Relaxed point defects in Ti7SiN8 (Fm-3m)

Each is one defect in a periodic cell, named by the atoms that it adds and removes. Nearby atoms may have rearranged, and its site needn't be the most stable one. Unless it was free, the lattice is the bulk crystal's, which may come from another functional.

One interstitial O atom (N64OSi8Ti56), relaxed in PBEsol with the lattice free:
129
Lattice="-8.3697 0.0298 8.3697 0.0298 -8.3697 8.3697 16.7096 16.7096 -16.7096" pbc="T T T"
N 12.536 12.539 -10.6
Ti 12.526 14.619 -10.462
N 12.569 10.328 -8.374
Ti 10.49 10.478 -8.365
N 10.269 12.532 -8.352
Ti 10.386 14.584 -8.357
N 12.578 8.377 -6.49
N 8.348 12.546 -6.394
Ti 6.287 8.354 -6.256
Ti 10.478 8.363 -6.283
Ti 14.68 8.358 -6.295
Ti 8.362 10.462 -6.264
N 10.462 10.456 -6.267
Ti 12.559 10.478 -6.295
Ti 6.263 12.56 -6.264
Ti 10.435 12.537 -6.24
Ti 8.339 14.634 -6.24
N 8.386 8.36 -6.089
Ti 12.538 8.337 -4.341
N 4.177 6.097 -4.169
N 12.561 6.083 -4.191
Ti 10.451 6.25 -4.193
Ti 6.283 6.261 -4.167
N 8.365 6.408 -4.17
N 6.426 8.365 -4.176
Si 8.378 8.366 -4.183
N 10.284 8.36 -4.191
N 8.36 10.329 -4.165
Ti 6.262 10.46 -4.182
N 6.131 12.559 -4.165
N 4.18 4.159 -2.228
N 8.371 8.365 -2.231
Ti 6.274 4.176 -2.079
Ti 10.462 4.161 -2.088
N 2.092 6.29 -2.093
Ti 4.19 6.318 -2.115
N 6.278 6.277 -2.083
Ti 8.362 6.261 -2.088
N 10.454 6.253 -2.088
Ti 2.12 8.388 -2.115
Ti 6.284 8.373 -2.089
Ti 10.451 8.354 -2.092
Ti 4.174 10.482 -2.089
N 6.276 10.474 -2.081
N 4.199 8.397 -1.964
N 8.367 4.166 -1.936
Ti 6.193 1.992 0.022
Ti 2.081 2.115 0.009
N 8.36 2.222 0.015
N 0.001 2.254 -0.001
Si 8.344 4.143 0.014
Si 0.008 4.206 -0.003
N 1.915 4.214 0.003
N 6.423 4.159 0.015
Ti 4.168 4.365 0.027
N 0.016 6.113 0.003
N 8.364 6.097 0.018
Ti 2.108 6.307 0.001
Ti 6.31 6.318 0.005
N 4.208 6.514 -0.013
Ti 0.166 8.366 0.027
N 2.316 8.407 -0.013
Si 4.199 8.397 -0.004
N 6.159 8.397 -0.004
N 4.069 2.489 0.126
N 4.195 -0.006 1.983
N -0.004 4.194 1.955
Ti 2.046 0.011 2.149
Ti -0.007 2.112 2.103
N 2.084 2.112 2.111
Ti 4.186 2.115 2.114
N 6.285 2.084 2.097
Ti -2.086 4.191 2.103
Ti 2.081 4.216 2.114
N -2.087 6.283 2.111
Ti 0.018 6.28 2.114
N 2.102 6.3 2.093
Ti 4.194 6.307 2.087
N 6.288 6.29 2.103
N -0.006 0.006 2.266
N 4.191 4.214 2.28
Ti -2.077 -2.083 4.173
Ti 2.096 -2.106 4.196
N 0.008 -1.953 4.187
N -1.947 0.009 4.205
Si -0.026 0.009 4.22
N 1.929 0.006 4.201
Ti 4.195 -0.006 4.182
N -0.002 1.96 4.197
Ti -2.095 2.103 4.187
Ti 2.092 2.112 4.202
N -4.189 2.252 4.205
N 4.196 2.254 4.194
Si -4.189 4.173 4.22
N -2.239 4.196 4.197
Ti 0.005 4.203 4.19
N 2.24 4.194 4.199
Si 4.198 4.206 4.187
N -4.3 -0.102 5.875
N -0.01 0.009 6.141
Ti -2.078 -4.164 6.273
Ti 2.119 -4.179 6.271
N -2.085 -2.073 6.28
Ti 0.022 -2.083 6.271
N -6.272 2.113 6.28
N -2.09 2.108 6.285
Ti 0.008 2.103 6.29
N 2.108 2.107 6.286
N 0.02 -4.181 6.404
Ti -2.177 0.001 6.372
Ti -4.197 2.021 6.372
O -3.516 0.682 7.711
Ti -2.056 -6.257 8.36
Ti -4.175 -4.159 8.37
N -1.914 -4.17 8.369
Ti -2.053 -2.09 8.379
N -4.174 -1.959 8.369
Ti -8.357 0.024 8.37
N -6.157 0.024 8.369
N -1.68 -0.102 8.495
Si -4.462 -0.264 8.657
N -2.061 -6.263 10.456
N -6.271 -2.073 10.466
Ti -4.157 -2.125 10.518
N -4.163 -4.177 10.636
Ti -6.251 -6.248 12.543
Ti -8.349 -4.15 12.544
N -6.121 -4.163 12.557
Ti -8.332 -6.25 14.643
